Relaxed structures from a DFT study of Zr at the coincidence interface of Cu(111) with Ta-terminated trigonal Ta2N(0001)

They can include metastable forms and reference structures, such as a clean host or a free molecule. Learned potentials proposed many of the starting structures, and made any amorphous part.

A periodic cell (Cu90N18Ta36Zr), relaxed in r2SCAN with the first 31 atoms held:
145
Lattice="8.849 2.1896 0 -6.3207 6.5687 0 0 0 24.4581" pbc="T T T"
N 0.414 4.614 19.546
N 3.371 5.349 19.546
N 1.256 7.543 19.546
N -0.437 1.718 19.59
N 2.528 2.434 19.555
N 5.494 3.158 19.59
N -2.545 3.871 19.59
N -4.647 6.081 19.555
N -1.689 6.802 19.555
Ta 1.271 1.219 20.847
Ta 4.208 1.929 20.847
Ta -2.966 5.6 20.847
Ta 7.206 2.64 20.903
Ta -0.844 3.46 20.903
Ta 2.095 4.14 20.853
Ta 4.999 4.837 20.903
Ta 0.005 6.324 20.853
Ta 2.941 7.042 20.853
Cu 0.53 4.938 23.033
Cu 3.032 5.288 23.033
Cu -3.376 7.295 23.031
Cu 1.479 7.28 23.033
Cu 0.284 0.52 23.115
Cu 1.645 2.766 23.072
Cu 4.096 3.133 23.115
Cu -1.868 5.094 23.115
Cu -4.493 5.151 23.072
Cu -0.961 7.4 23.072
Cu -0.794 2.678 23.284
Cu 6.504 2.988 23.284
Cu 5.651 5.271 23.284
Cu 2.907 2.111 0.702
Cu 7.884 2.106 0.743
Cu 1.68 4.29 0.674
Cu 4.176 4.37 0.744
Cu -4.693 6.508 0.716
Cu -2.179 6.486 0.707
Cu 0.32 6.455 0.661
Cu 2.869 6.551 0.671
Cu 0.415 2.064 0.8
Cu 5.353 2.103 0.777
Cu -0.864 4.257 0.76
Cu -3.42 4.371 0.807
Cu 6.685 4.31 0.872
Cu 1.577 5.699 2.746
Cu -0.933 1.322 2.823
Cu 1.606 1.324 2.812
Cu 4.11 1.31 2.801
Cu -2.217 3.537 2.835
Cu 0.332 3.52 2.813
Cu 2.851 3.509 2.771
Cu 5.362 3.5 2.808
Cu -3.477 5.726 2.814
Cu -0.945 5.702 2.79
Cu 4.089 5.717 2.779
Cu 0.314 7.873 2.782
Cu 2.841 7.899 2.768
Cu 0.274 0.535 4.834
Cu 6.602 2.715 4.838
Cu 2.794 4.903 4.839
Cu 5.314 4.892 4.817
Cu 1.542 7.087 4.839
Cu 4.06 7.094 4.819
Cu -1.003 2.742 4.858
Cu 1.539 2.736 4.86
Cu 4.069 2.717 4.853
Cu -2.247 4.923 4.866
Cu 0.277 4.921 4.886
Cu -3.506 7.107 4.857
Cu -0.971 7.101 4.87
Cu -3.563 4.061 6.821
Cu -4.833 6.303 6.83
Cu 2.769 1.946 6.888
Cu 5.303 1.947 6.917
Cu 0.207 1.962 6.861
Cu 4.017 4.111 6.922
Cu 6.524 4.12 6.877
Cu -2.27 6.316 6.904
Cu 2.761 6.292 6.904
Cu 1.486 8.489 6.887
Cu -1.039 4.13 6.962
Cu 1.5 4.139 6.962
Cu 0.239 6.312 6.995
Cu 1.442 1.154 8.812
Cu -3.619 5.4 8.757
Cu 3.995 1.136 8.94
Cu -1.124 1.189 8.866
Cu 2.705 7.704 8.904
Cu -2.348 3.281 8.996
Cu 2.76 3.314 8.998
Cu 5.224 3.342 9.026
Cu 0.235 3.357 8.999
Cu 3.963 5.498 9.001
Cu 0.146 7.752 9.039
Cu -1.118 5.489 9.088
Cu 1.461 5.564 9.105
Cu 0.033 0.408 10.777
Cu 1.569 2.392 10.974
Zr -3.727 6.545 10.988
Cu -0.858 2.552 11.097
Cu 6.46 2.793 11.139
Cu 3.491 6.725 11.117
Cu 4.036 2.376 11.173
Cu -2.332 4.4 11.167
Cu 2.606 4.53 11.178
Cu 5.042 4.746 11.183
Cu 0.232 4.754 11.197
Cu -1.135 6.79 11.185
Cu 1.205 7.158 11.176
Ta 0.812 3 13.329
Ta -6.278 6.578 13.273
Ta 5.933 1.501 13.369
Ta -2.096 2.244 13.367
Ta 3.816 3.721 13.4
Ta -4.15 4.447 13.381
Ta -1.245 5.171 13.377
Ta 1.695 5.872 13.374
Ta 3.018 0.846 13.514
N -0.401 1.726 14.639
N 2.49 2.546 14.681
N 5.506 3.208 14.671
N -2.492 3.936 14.681
N 0.436 4.666 14.682
N 3.382 5.412 14.669
N -4.639 6.127 14.683
N -1.622 6.839 14.707
N 1.293 7.594 14.661
Ta 1.266 1.268 15.94
Ta 4.226 1.993 15.937
Ta 7.18 2.719 15.934
Ta -0.831 3.444 15.94
Ta 5.069 4.912 15.94
Ta -2.934 5.636 15.95
Ta 2.12 4.183 15.958
Ta 0.017 6.368 15.958
Ta 2.962 7.102 15.952
Ta -0.001 0.01 18.297
Ta 2.948 0.732 18.28
Ta 5.895 1.469 18.293
Ta -2.109 2.191 18.308
Ta 0.835 2.918 18.296
Ta 3.797 3.647 18.297
Ta -4.209 4.378 18.294
Ta -1.272 5.107 18.294
Ta 1.683 5.844 18.294

A slab (Cu91N18Ta36Zr), relaxed in r2SCAN with the first 31 atoms held:
146
Lattice="8.849 2.1896 0 -6.3207 6.5687 0 0 0 35.14" pbc="T T F"
N -0.431 1.711 12.709
N 2.533 2.427 12.674
N 5.499 3.151 12.709
N -2.539 3.864 12.709
N 0.419 4.607 12.664
N 3.376 5.342 12.664
N -4.642 6.074 12.674
N -1.684 6.795 12.674
N 1.262 7.536 12.664
Ta 1.276 1.212 13.966
Ta 4.213 1.922 13.966
Ta 7.211 2.633 14.022
Ta -0.839 3.453 14.022
Ta 2.1 4.133 13.972
Ta 5.005 4.83 14.022
Ta -2.961 5.592 13.966
Ta 0.01 6.317 13.972
Ta 2.946 7.035 13.972
Cu 0.289 0.513 16.234
Cu 1.651 2.758 16.191
Cu 4.101 3.126 16.234
Cu 0.535 4.931 16.152
Cu -4.488 5.143 16.191
Cu -1.862 5.087 16.234
Cu 3.038 5.28 16.152
Cu -3.371 7.288 16.15
Cu 1.484 7.273 16.152
Cu -0.956 7.393 16.191
Cu -0.789 2.671 16.403
Cu 6.509 2.981 16.403
Cu 5.657 5.264 16.403
Zr 0.007 6.313 4.297
Ta 0.84 2.911 6.479
Ta 3.797 3.643 6.49
Ta 6.737 4.371 6.485
Ta -1.266 5.098 6.49
Ta 1.686 5.829 6.499
Ta 4.637 6.554 6.489
Ta -3.371 7.289 6.48
Ta -0.422 8.021 6.491
Ta 2.526 8.75 6.48
N -0.416 1.691 7.77
N 2.523 2.417 7.769
N 5.469 3.2 7.788
N -2.561 3.848 7.787
N 0.417 4.614 7.778
N 3.42 5.329 7.789
N -4.637 6.08 7.77
N -1.682 6.801 7.777
N 1.259 7.532 7.779
Ta 1.265 1.208 9.046
Ta 4.213 1.939 9.036
Ta 7.163 2.669 9.04
Ta -0.843 3.393 9.04
Ta 2.111 4.125 9.039
Ta -2.953 5.585 9.036
Ta 2.952 7.047 9.039
Ta 5.058 4.857 9.082
Ta -0.001 6.314 9.054
Ta 0.839 2.906 11.397
Ta 3.794 3.632 11.406
Ta 6.746 4.367 11.427
Ta -1.27 5.096 11.398
Ta 1.686 5.827 11.388
Ta 4.639 6.559 11.405
Ta -3.37 7.287 11.389
Ta -0.422 8.023 11.397
Ta 2.53 8.752 11.397
Cu 2.962 2.173 18.296
Cu 7.943 2.17 18.339
Cu -0.8 4.32 18.339
Cu 1.742 4.354 18.255
Cu 4.238 4.43 18.339
Cu 0.381 6.52 18.256
Cu -4.633 6.572 18.297
Cu -2.118 6.553 18.297
Cu 2.937 6.614 18.256
Cu 0.467 2.128 18.39
Cu 5.412 2.168 18.389
Cu -3.346 4.433 18.39
Cu 6.744 4.37 18.468
Cu 1.686 5.826 20.332
Cu -0.83 1.439 20.44
Cu 1.704 1.441 20.412
Cu 4.2 1.435 20.412
Cu 0.44 3.637 20.392
Cu 2.954 3.635 20.372
Cu 5.465 3.632 20.439
Cu -2.104 3.653 20.44
Cu -3.374 5.846 20.413
Cu -0.846 5.825 20.373
Cu 4.205 5.843 20.392
Cu 0.414 8.001 20.391
Cu 2.95 8.021 20.373
Cu 0.422 5.097 22.439
Cu 2.943 5.091 22.438
Cu 1.687 7.276 22.438
Cu 0.427 0.706 22.472
Cu -0.839 2.905 22.476
Cu 1.686 2.903 22.46
Cu 4.204 2.899 22.473
Cu 6.741 2.896 22.476
Cu -4.638 5.093 22.46
Cu -2.107 5.101 22.473
Cu 5.473 5.094 22.476
Cu -3.373 7.282 22.485
Cu -0.845 7.28 22.461
Cu 0.419 2.172 24.531
Cu 2.943 2.176 24.536
Cu 5.472 2.175 24.532
Cu 8.004 2.168 24.525
Cu -3.374 4.365 24.531
Cu -0.843 4.367 24.524
Cu 1.68 4.365 24.515
Cu 4.205 4.365 24.525
Cu 6.738 4.363 24.533
Cu -4.638 6.55 24.536
Cu -2.108 6.556 24.536
Cu 0.419 6.554 24.515
Cu 2.946 6.551 24.515
Cu -0.849 1.435 26.584
Cu 1.679 1.436 26.591
Cu 4.207 1.439 26.591
Cu -2.11 3.629 26.584
Cu 0.416 3.628 26.581
Cu 2.94 3.629 26.584
Cu 5.469 3.63 26.584
Cu -3.375 5.817 26.591
Cu -0.846 5.819 26.584
Cu 1.679 5.817 26.577
Cu 4.207 5.818 26.582
Cu 0.416 8.006 26.582
Cu 2.944 8.004 26.585
Cu 0.415 0.705 28.628
Cu -0.848 2.895 28.624
Cu 1.679 2.895 28.627
Cu 4.207 2.897 28.628
Cu 6.735 2.896 28.624
Cu -4.641 5.084 28.628
Cu -2.111 5.085 28.628
Cu 0.417 5.085 28.623
Cu 2.943 5.085 28.624
Cu 5.472 5.086 28.625
Cu -3.377 7.275 28.632
Cu -0.847 7.275 28.626
Cu 1.68 7.274 28.624

A slab (Cu90N18Ta36Zr), relaxed in r2SCAN with the first 31 atoms held:
145
Lattice="8.849 2.1896 0 -6.3207 6.5687 0 0 0 35.14" pbc="T T F"
N -0.431 1.711 12.709
N 2.533 2.427 12.674
N 5.499 3.151 12.709
N -2.539 3.864 12.709
N 0.419 4.607 12.664
N 3.376 5.342 12.664
N -4.642 6.074 12.674
N -1.684 6.795 12.674
N 1.262 7.536 12.664
Ta 1.276 1.212 13.966
Ta 4.213 1.922 13.966
Ta 7.211 2.633 14.022
Ta -0.839 3.453 14.022
Ta 2.1 4.133 13.972
Ta 5.005 4.83 14.022
Ta -2.961 5.592 13.966
Ta 0.01 6.317 13.972
Ta 2.946 7.035 13.972
Cu 0.289 0.513 16.234
Cu 1.651 2.758 16.191
Cu 4.101 3.126 16.234
Cu 0.535 4.931 16.152
Cu -4.488 5.143 16.191
Cu -1.862 5.087 16.234
Cu 3.038 5.28 16.152
Cu -3.371 7.288 16.15
Cu 1.484 7.273 16.152
Cu -0.956 7.393 16.191
Cu -0.789 2.671 16.403
Cu 6.509 2.981 16.403
Cu 5.657 5.264 16.403
Ta 0.841 2.911 6.503
Ta 3.794 3.642 6.503
Ta 6.742 4.371 6.5
Ta -1.265 5.099 6.503
Ta 1.685 5.831 6.508
Ta 4.636 6.559 6.504
Ta -3.371 7.29 6.503
Ta -0.421 8.022 6.503
Ta 2.526 8.751 6.503
N -0.424 1.694 7.78
N 2.529 2.423 7.779
N 5.48 3.155 7.78
N -2.527 3.881 7.78
N 0.42 4.61 7.781
N 3.374 5.342 7.78
N -4.635 6.073 7.779
N -1.686 6.802 7.779
N 1.263 7.535 7.781
Ta 1.264 1.207 9.039
Ta 4.214 1.936 9.039
Ta 7.163 2.666 9.043
Ta -0.842 3.395 9.043
Ta 2.109 4.126 9.042
Ta 5.057 4.856 9.043
Ta -2.95 5.585 9.039
Ta 0 6.314 9.042
Ta 2.949 7.046 9.042
Ta 0.839 2.905 11.397
Ta 3.797 3.634 11.398
Ta 6.743 4.368 11.418
Ta -1.27 5.096 11.398
Ta 1.686 5.828 11.388
Ta 4.64 6.555 11.397
Ta -3.371 7.287 11.389
Ta -0.422 8.023 11.397
Ta 2.53 8.753 11.397
Cu 2.962 2.174 18.297
Cu 7.943 2.171 18.341
Cu -0.8 4.32 18.34
Cu 1.741 4.356 18.255
Cu 4.237 4.431 18.34
Cu 0.382 6.521 18.255
Cu -4.634 6.574 18.297
Cu -2.118 6.554 18.297
Cu 2.937 6.615 18.255
Cu 0.469 2.129 18.39
Cu 5.41 2.168 18.389
Cu -3.348 4.436 18.389
Cu 6.743 4.37 18.469
Cu 1.686 5.83 20.332
Cu -0.827 1.442 20.439
Cu 1.705 1.443 20.416
Cu 4.199 1.437 20.415
Cu 0.441 3.64 20.392
Cu 2.953 3.638 20.373
Cu 5.464 3.632 20.438
Cu -2.106 3.657 20.439
Cu -3.373 5.85 20.416
Cu -0.845 5.828 20.373
Cu 4.205 5.846 20.391
Cu 0.412 8.003 20.392
Cu 2.951 8.023 20.373
Cu 0.425 5.099 22.439
Cu 2.944 5.096 22.439
Cu 1.687 7.279 22.438
Cu 0.43 0.708 22.474
Cu -0.839 2.91 22.471
Cu 1.687 2.905 22.464
Cu 4.202 2.902 22.474
Cu 6.744 2.899 22.471
Cu -4.636 5.096 22.462
Cu -2.105 5.106 22.475
Cu 5.471 5.096 22.471
Cu -3.372 7.284 22.499
Cu -0.845 7.283 22.463
Cu 0.422 2.172 24.529
Cu 5.472 2.177 24.529
Cu 8.007 2.172 24.523
Cu -3.371 4.37 24.528
Cu -0.841 4.371 24.522
Cu 1.683 4.368 24.517
Cu 4.206 4.366 24.522
Cu 6.739 4.367 24.52
Cu -2.106 6.56 24.55
Cu 0.421 6.556 24.517
Cu 2.947 6.555 24.517
Cu 2.944 2.176 24.55
Cu -4.635 6.553 24.55
Cu -0.851 1.445 26.574
Cu 1.692 1.435 26.633
Cu 4.2 1.438 26.632
Cu -2.108 3.629 26.574
Cu 0.411 3.636 26.573
Cu 2.944 3.633 26.59
Cu 5.478 3.636 26.574
Cu -3.373 5.834 26.632
Cu -0.844 5.824 26.59
Cu 1.682 5.823 26.587
Cu 4.212 5.815 26.574
Cu 0.425 8.017 26.573
Cu 2.948 8.01 26.59
Cu 0.339 0.687 28.638
Cu -0.835 2.873 28.631
Cu 6.708 2.908 28.631
Cu 1.631 2.962 28.638
Cu 4.229 2.984 28.637
Cu -4.665 5.017 28.637
Cu -2.049 5.035 28.638
Cu 0.411 5.116 28.645
Cu 2.929 5.074 28.644
Cu 5.495 5.115 28.631
Cu -0.768 7.296 28.636
Cu 1.707 7.275 28.645
Zr -3.374 7.281 29.068

A slab (Cu91N18Ta36Zr), relaxed in r2SCAN with the first 31 atoms held:
146
Lattice="8.849 2.1896 0 -6.3207 6.5687 0 0 0 35.14" pbc="T T F"
N -0.431 1.711 12.709
N 2.533 2.427 12.674
N 5.499 3.151 12.709
N -2.539 3.864 12.709
N 0.419 4.607 12.664
N 3.376 5.342 12.664
N -4.642 6.074 12.674
N -1.684 6.795 12.674
N 1.262 7.536 12.664
Ta 1.276 1.212 13.966
Ta 4.213 1.922 13.966
Ta 7.211 2.633 14.022
Ta -0.839 3.453 14.022
Ta 2.1 4.133 13.972
Ta 5.005 4.83 14.022
Ta -2.961 5.592 13.966
Ta 0.01 6.317 13.972
Ta 2.946 7.035 13.972
Cu 0.289 0.513 16.234
Cu 1.651 2.758 16.191
Cu 4.101 3.126 16.234
Cu 0.535 4.931 16.152
Cu -4.488 5.143 16.191
Cu -1.862 5.087 16.234
Cu 3.038 5.28 16.152
Cu -3.371 7.288 16.15
Cu 1.484 7.273 16.152
Cu -0.956 7.393 16.191
Cu -0.789 2.671 16.403
Cu 6.509 2.981 16.403
Cu 5.657 5.264 16.403
Zr -1.696 6.799 4.312
Ta 0.846 2.914 6.498
Ta 3.796 3.631 6.458
Ta -4.206 4.374 6.458
Ta 6.735 4.37 6.494
Ta -1.262 5.088 6.511
Ta 1.678 5.831 6.464
Ta -3.381 7.291 6.512
Ta -0.414 8.025 6.512
Ta 2.528 8.742 6.498
N -0.424 1.693 7.771
N 2.537 2.47 7.783
N 5.451 3.192 7.784
N -2.572 3.863 7.784
N 0.467 4.615 7.785
N 3.373 5.341 7.755
N -4.654 6.027 7.784
N -1.685 6.801 7.823
N 1.3 7.504 7.785
Ta 1.272 1.205 9.015
Ta 7.157 2.661 9.02
Ta -0.844 3.403 9.019
Ta 4.212 1.946 9.054
Ta 2.113 4.13 9.057
Ta 5.051 4.858 9.058
Ta -2.957 5.579 9.054
Ta 0.009 6.312 9.057
Ta 2.951 7.04 9.058
Ta 0.837 2.903 11.388
Ta 3.798 3.634 11.41
Ta 6.746 4.367 11.409
Ta -1.269 5.094 11.397
Ta 1.685 5.827 11.401
Ta 4.641 6.556 11.409
Ta -3.373 7.288 11.389
Ta -0.419 8.024 11.396
Ta 2.53 8.755 11.388
Cu 2.962 2.171 18.296
Cu 7.943 2.168 18.339
Cu -0.8 4.318 18.339
Cu 1.741 4.353 18.255
Cu 4.237 4.429 18.339
Cu 0.381 6.518 18.255
Cu -4.634 6.571 18.297
Cu -2.118 6.552 18.297
Cu 2.936 6.613 18.256
Cu 0.467 2.127 18.389
Cu 5.411 2.167 18.389
Cu -3.347 4.432 18.39
Cu 6.743 4.369 18.468
Cu 1.685 5.824 20.332
Cu -0.831 1.437 20.44
Cu 1.703 1.439 20.412
Cu 4.199 1.433 20.412
Cu 0.439 3.635 20.392
Cu 2.953 3.633 20.372
Cu 5.464 3.63 20.439
Cu -2.105 3.651 20.44
Cu -3.375 5.844 20.413
Cu -0.846 5.823 20.373
Cu 4.204 5.841 20.391
Cu 0.413 7.999 20.391
Cu 2.949 8.019 20.373
Cu 0.421 5.094 22.439
Cu 2.942 5.088 22.438
Cu 1.686 7.273 22.438
Cu 0.426 0.703 22.472
Cu -0.841 2.902 22.476
Cu 1.685 2.9 22.46
Cu 4.203 2.897 22.473
Cu 6.74 2.893 22.476
Cu -4.639 5.09 22.46
Cu -2.108 5.099 22.473
Cu 5.471 5.091 22.476
Cu -3.374 7.279 22.485
Cu -0.846 7.277 22.461
Cu 0.417 2.168 24.531
Cu 2.942 2.172 24.536
Cu 5.471 2.171 24.532
Cu 8.003 2.165 24.525
Cu -3.375 4.362 24.531
Cu -0.844 4.364 24.524
Cu 1.679 4.362 24.515
Cu 4.204 4.362 24.525
Cu 6.737 4.36 24.533
Cu -4.639 6.547 24.536
Cu 2.944 6.548 24.515
Cu -2.11 6.553 24.536
Cu 0.418 6.55 24.515
Cu -0.85 1.431 26.584
Cu 1.677 1.432 26.59
Cu 4.206 1.435 26.591
Cu -2.112 3.625 26.584
Cu 0.414 3.624 26.581
Cu 2.939 3.625 26.584
Cu 5.467 3.626 26.584
Cu -3.377 5.813 26.591
Cu -0.848 5.815 26.584
Cu 1.678 5.814 26.577
Cu 4.205 5.814 26.582
Cu 0.414 8.002 26.582
Cu 2.943 8 26.584
Cu 0.413 0.7 28.628
Cu -0.85 2.891 28.624
Cu 1.677 2.891 28.627
Cu 4.205 2.893 28.627
Cu 6.734 2.892 28.624
Cu -4.643 5.08 28.628
Cu -2.112 5.081 28.627
Cu 0.415 5.081 28.623
Cu 2.941 5.081 28.624
Cu 5.47 5.082 28.625
Cu -3.378 7.27 28.632
Cu -0.849 7.271 28.626
Cu 1.678 7.27 28.623

A slab (Cu90N18Ta36Zr), relaxed in r2SCAN with the first 31 atoms held:
145
Lattice="8.849 2.1896 0 -6.3207 6.5687 0 0 0 35.14" pbc="T T F"
N -0.431 1.711 12.709
N 2.533 2.427 12.674
N 5.499 3.151 12.709
N -2.539 3.864 12.709
N 0.419 4.607 12.664
N 3.376 5.342 12.664
N -4.642 6.074 12.674
N -1.684 6.795 12.674
N 1.262 7.536 12.664
Ta 1.276 1.212 13.966
Ta 4.213 1.922 13.966
Ta 7.211 2.633 14.022
Ta -0.839 3.453 14.022
Ta 2.1 4.133 13.972
Ta 5.005 4.83 14.022
Ta -2.961 5.592 13.966
Ta 0.01 6.317 13.972
Ta 2.946 7.035 13.972
Cu 0.289 0.513 16.234
Cu 1.651 2.758 16.191
Cu 4.101 3.126 16.234
Cu 0.535 4.931 16.152
Cu -4.488 5.143 16.191
Cu -1.862 5.087 16.234
Cu 3.038 5.28 16.152
Cu -3.371 7.288 16.15
Cu 1.484 7.273 16.152
Cu -0.956 7.393 16.191
Cu -0.789 2.671 16.403
Cu 6.509 2.981 16.403
Cu 5.657 5.264 16.403
Ta 0.841 2.912 6.503
Ta 3.794 3.642 6.503
Ta 6.742 4.372 6.499
Ta -1.265 5.1 6.503
Ta 1.685 5.831 6.508
Ta 4.635 6.56 6.503
Ta -3.371 7.291 6.503
Ta -0.421 8.022 6.503
Ta 2.526 8.752 6.503
N -0.424 1.694 7.78
N 2.529 2.423 7.779
N 5.48 3.155 7.78
N -2.527 3.881 7.78
N 0.42 4.611 7.78
N 3.374 5.343 7.78
N -4.635 6.073 7.779
N -1.686 6.803 7.779
N 1.263 7.535 7.78
Ta 1.264 1.207 9.039
Ta 4.214 1.937 9.039
Ta 7.163 2.666 9.043
Ta -0.842 3.396 9.043
Ta 2.108 4.126 9.042
Ta 5.057 4.857 9.043
Ta -2.95 5.586 9.039
Ta 0 6.315 9.041
Ta 2.949 7.046 9.041
Ta 0.839 2.905 11.396
Ta 3.797 3.634 11.398
Ta 6.742 4.368 11.417
Ta -1.27 5.096 11.397
Ta 1.686 5.828 11.389
Ta 4.64 6.555 11.396
Ta -3.371 7.287 11.389
Ta -0.422 8.023 11.396
Ta 2.53 8.753 11.397
Cu 2.96 2.174 18.293
Cu 7.942 2.17 18.339
Cu -0.801 4.318 18.339
Cu 1.741 4.353 18.256
Cu 4.237 4.429 18.339
Cu 0.381 6.519 18.256
Cu -4.635 6.569 18.294
Cu -2.116 6.553 18.293
Cu 2.936 6.613 18.257
Cu 0.466 2.127 18.392
Cu 5.412 2.168 18.391
Cu -3.348 4.432 18.392
Cu 6.743 4.369 18.469
Cu 1.685 5.825 20.334
Cu -0.832 1.439 20.444
Cu 1.702 1.434 20.407
Cu 4.193 1.439 20.407
Cu 0.438 3.637 20.394
Cu 2.953 3.635 20.374
Cu 5.465 3.632 20.444
Cu -2.105 3.651 20.444
Cu -3.369 5.849 20.407
Cu -0.846 5.824 20.374
Cu 4.205 5.842 20.393
Cu 0.413 8.001 20.393
Cu 2.948 8.021 20.374
Cu 1.683 2.89 22.446
Cu -4.628 5.098 22.447
Cu 0.421 5.098 22.442
Cu 2.941 5.092 22.441
Cu -0.857 7.287 22.447
Cu 1.686 7.275 22.441
Cu 0.423 0.702 22.478
Cu -0.841 2.906 22.486
Cu 4.201 2.905 22.478
Cu 6.74 2.895 22.486
Cu -2.103 5.101 22.479
Cu 5.47 5.094 22.487
Cu -3.374 7.282 22.486
Cu 0.416 2.158 24.532
Cu 2.943 2.171 24.535
Cu 5.461 2.184 24.533
Cu 8.003 2.155 24.546
Cu 1.678 4.342 24.506
Cu -3.36 4.37 24.534
Cu -0.831 4.373 24.544
Cu 4.194 4.374 24.546
Cu 6.738 4.364 24.543
Cu -4.634 6.553 24.536
Cu -2.113 6.559 24.536
Cu 0.399 6.568 24.506
Cu 2.966 6.561 24.507
Cu -0.868 1.426 26.603
Cu 4.221 1.414 26.601
Cu 1.701 1.467 26.601
Cu -2.087 3.624 26.605
Cu 0.388 3.551 26.61
Cu 3.015 3.577 26.614
Cu 5.468 3.66 26.604
Cu -3.406 5.828 26.603
Cu -0.931 5.789 26.614
Cu 4.293 5.839 26.614
Cu 0.361 8.078 26.61
Cu 2.958 8.1 26.617
Zr 1.68 5.822 26.829
Cu -3.375 7.284 28.645
Cu -0.818 7.265 28.65
Cu 0.425 0.744 28.66
Cu -0.861 2.897 28.671
Cu 1.682 2.937 28.65
Cu 4.231 2.884 28.659
Cu 6.738 2.919 28.669
Cu -4.668 5.078 28.653
Cu -2.139 5.086 28.661
Cu 5.488 5.086 28.672
Cu 0.371 5.071 28.955
Cu 2.99 5.063 28.953
Cu 1.686 7.337 28.952

A slab (Cu90N18Ta36Zr), relaxed in r2SCAN with the first 31 atoms held:
145
Lattice="8.849 2.1896 0 -6.3207 6.5687 0 0 0 35.14" pbc="T T F"
N -0.431 1.711 12.709
N 2.533 2.427 12.674
N 5.499 3.151 12.709
N -2.539 3.864 12.709
N 0.419 4.607 12.664
N 3.376 5.342 12.664
N -4.642 6.074 12.674
N -1.684 6.795 12.674
N 1.262 7.536 12.664
Ta 1.276 1.212 13.966
Ta 4.213 1.922 13.966
Ta 7.211 2.633 14.022
Ta -0.839 3.453 14.022
Ta 2.1 4.133 13.972
Ta 5.005 4.83 14.022
Ta -2.961 5.592 13.966
Ta 0.01 6.317 13.972
Ta 2.946 7.035 13.972
Cu 0.289 0.513 16.234
Cu 1.651 2.758 16.191
Cu 4.101 3.126 16.234
Cu 0.535 4.931 16.152
Cu -4.488 5.143 16.191
Cu -1.862 5.087 16.234
Cu 3.038 5.28 16.152
Cu -3.371 7.288 16.15
Cu 1.484 7.273 16.152
Cu -0.956 7.393 16.191
Cu -0.789 2.671 16.403
Cu 6.509 2.981 16.403
Cu 5.657 5.264 16.403
Ta 0.841 2.912 6.503
Ta 3.794 3.642 6.503
Ta 6.742 4.371 6.499
Ta -1.265 5.1 6.503
Ta 1.685 5.831 6.508
Ta 4.636 6.56 6.503
Ta -3.372 7.291 6.503
Ta -0.421 8.022 6.503
Ta 2.526 8.752 6.503
N -0.424 1.694 7.779
N 2.528 2.423 7.779
N 5.48 3.155 7.78
N -2.527 3.881 7.779
N 0.42 4.611 7.78
N 3.374 5.342 7.78
N -4.635 6.073 7.779
N -1.686 6.803 7.779
N 1.263 7.535 7.78
Ta 1.264 1.207 9.039
Ta 4.214 1.937 9.039
Ta 7.163 2.667 9.043
Ta -0.842 3.396 9.043
Ta 2.109 4.126 9.042
Ta 5.057 4.857 9.043
Ta -2.95 5.586 9.039
Ta 0 6.314 9.041
Ta 2.949 7.046 9.041
Ta 0.839 2.905 11.396
Ta 3.797 3.634 11.397
Ta 6.742 4.368 11.417
Ta -1.27 5.097 11.398
Ta 1.685 5.827 11.388
Ta 4.64 6.555 11.397
Ta -3.371 7.288 11.389
Ta -0.422 8.023 11.396
Ta 2.53 8.753 11.397
Cu 2.962 2.17 18.297
Cu 7.943 2.166 18.342
Cu -0.803 4.319 18.337
Cu 1.741 4.351 18.258
Cu 4.236 4.428 18.339
Cu -2.118 6.55 18.298
Cu 0.382 6.516 18.256
Cu -4.634 6.569 18.297
Cu 2.936 6.611 18.257
Cu 0.471 2.126 18.386
Cu 5.412 2.165 18.39
Cu -3.347 4.431 18.393
Cu 6.743 4.362 18.465
Cu 1.687 5.822 20.337
Cu -0.823 1.438 20.434
Cu 1.705 1.438 20.413
Cu 4.199 1.431 20.413
Cu -2.106 3.642 20.435
Cu 0.434 3.637 20.387
Cu 2.954 3.631 20.375
Cu 5.462 3.628 20.441
Cu -3.376 5.842 20.416
Cu -0.847 5.822 20.375
Cu 4.204 5.84 20.396
Cu 0.413 7.997 20.394
Cu 2.949 8.016 20.377
Cu 1.676 2.905 22.448
Cu 0.42 5.098 22.443
Cu 2.942 5.086 22.448
Cu 1.686 7.271 22.448
Cu 0.432 0.701 22.477
Cu -0.84 2.9 22.477
Cu 4.203 2.893 22.478
Cu 6.752 2.896 22.462
Cu -4.639 5.089 22.469
Cu -2.109 5.085 22.459
Cu 5.469 5.084 22.482
Cu -3.372 7.278 22.49
Cu -0.847 7.277 22.465
Cu 0.415 2.169 24.531
Cu 2.923 2.183 24.532
Cu 5.494 2.178 24.527
Cu 8.02 2.167 24.526
Cu -3.377 4.345 24.533
Cu 4.203 4.346 24.544
Cu -0.842 4.357 24.522
Cu 1.67 4.37 24.516
Cu 6.744 4.361 24.531
Cu -2.11 6.526 24.532
Cu 2.946 6.546 24.525
Cu 0.41 6.557 24.535
Cu -4.624 6.549 24.556
Cu -0.879 1.439 26.595
Cu 1.596 1.4 26.62
Cu 0.429 3.596 26.591
Cu -2.088 3.652 26.594
Cu 2.886 3.692 26.611
Cu 5.483 3.718 26.612
Cu -3.403 5.734 26.619
Cu -0.771 5.761 26.61
Cu 1.679 5.842 26.596
Cu 4.187 5.802 26.602
Cu 0.501 8.02 26.609
Cu 2.969 7.992 26.606
Zr 4.21 1.437 26.851
Cu -0.847 2.895 28.636
Cu 6.705 2.881 28.647
Cu -2.107 5.12 28.65
Cu 0.385 0.696 28.662
Cu 1.708 2.876 28.65
Cu -4.654 5.078 28.674
Cu 0.44 5.064 28.654
Cu 2.944 5.101 28.668
Cu 5.482 5.117 28.655
Cu 1.694 7.266 28.669
Cu 4.212 2.955 28.967
Cu -0.8 7.243 28.968
Cu -3.425 7.25 28.97
